Relaxed crystal structures

FeNi4Pt4 (I4/mmm), relaxed in r2SCAN:
{"group": "I4/mmm", "cell": {"a": 7.868, "c": 3.775}, "sites": [["Fe", "2a", 0, 0, 0], ["Ni", "8h", 0.3389, 0.3389, 0], ["Pt", "8i", 0.3198, 0, 0]]}

Ni2PtCu (P4/mmm), relaxed in r2SCAN:
{"group": "P4/mmm", "cell": {"a": 3.631, "c": 3.663}, "sites": [["Ni", "2e", 0, 0.5, 0.5], ["Pt", "1a", 0, 0, 0], ["Cu", "1c", 0.5, 0.5, 0]]}
